Relaxed point defects in Ba2Sn (Pnma)

Each is one defect in a periodic cell, named by the atoms that it adds and removes. Nearby atoms may have rearranged, and its site needn't be the most stable one. Unless it was free, the lattice is the bulk crystal's, which may come from another functional.

One Ba vacancy (Ba47Sn24), relaxed in r2SCAN+rVV10:
71
Lattice="-8.6559 0 10.6036 8.6559 0 10.6036 0 16.9542 21.2072" pbc="T T T"
Ba 1.355 1.413 6.063
Sn -2.203 1.413 6.435
Ba -0.236 4.184 8.665
Sn 2.168 1.413 9.473
Ba -3.168 1.413 9.795
Ba 6.843 1.413 10.159
Ba 3.06 4.165 11.409
Sn -2.353 4.202 11.699
Ba 0.127 1.413 12.481
Ba 0.147 6.946 12.543
Ba -4.205 1.413 14.017
Ba 4.54 1.413 13.972
Ba -4.174 7.023 13.955
Sn 2.085 4.232 14.731
Ba 7.519 4.089 14.922
Sn -6.256 4.301 15.014
Ba -1.321 9.89 15.011
Ba -1.553 4.222 15.077
Ba 1.315 1.413 16.624
Ba 1.473 7.064 16.695
Sn 6.477 6.962 16.96
Sn -2.11 7.1 16.969
Sn -2.178 1.413 17.123
Ba 4.134 4.177 17.785
Ba 4.204 9.89 17.857
Ba -4.458 4.081 18.092
Ba -0.188 4.444 19.137
Ba -0.143 9.89 19.231
Sn 1.991 1.413 19.941
Sn 2.139 7.065 20.132
Sn 2.139 12.715 20.132
Sn -6.528 7.03 20.171
Ba -2.983 7.178 20.313
Ba -2.983 12.602 20.313
Ba 5.657 7.003 20.363
Ba 3.016 9.89 22.038
Ba 2.474 4.065 22.138
Ba -5.763 9.89 22.082
Sn 6.532 9.89 22.25
Sn -2.113 4.467 22.255
Sn -2.189 9.89 22.329
Sn -2.113 15.313 22.255
Ba 0.158 7.234 23.148
Ba 0.158 12.546 23.148
Ba -4.114 6.986 24.519
Ba -4.114 12.794 24.519
Ba 4.482 12.757 24.559
Sn -6.413 9.89 25.449
Sn 2.133 9.89 25.403
Ba -1.136 15.691 25.525
Sn 2.4 15.479 25.617
Ba -1.457 9.89 25.725
Ba -7.183 12.715 27.298
Ba 1.386 7.066 27.403
Ba 1.386 12.714 27.403
Sn 6.546 12.68 27.573
Sn -2.179 12.818 27.563
Ba 4.165 9.89 28.346
Ba -4.522 15.603 28.389
Ba 4.198 15.699 28.696
Ba 8.468 15.335 29.741
Ba -0.156 9.89 29.916
Ba -0.236 15.595 29.872
Sn 2.128 12.75 30.775
Ba -2.999 12.777 30.966
Ba 3.06 15.615 32.617
Ba -6.182 15.715 32.742
Sn -2.353 15.578 32.906
Ba 0.147 12.834 33.75
Sn 2.085 15.548 35.938
Ba -1.553 15.558 36.284
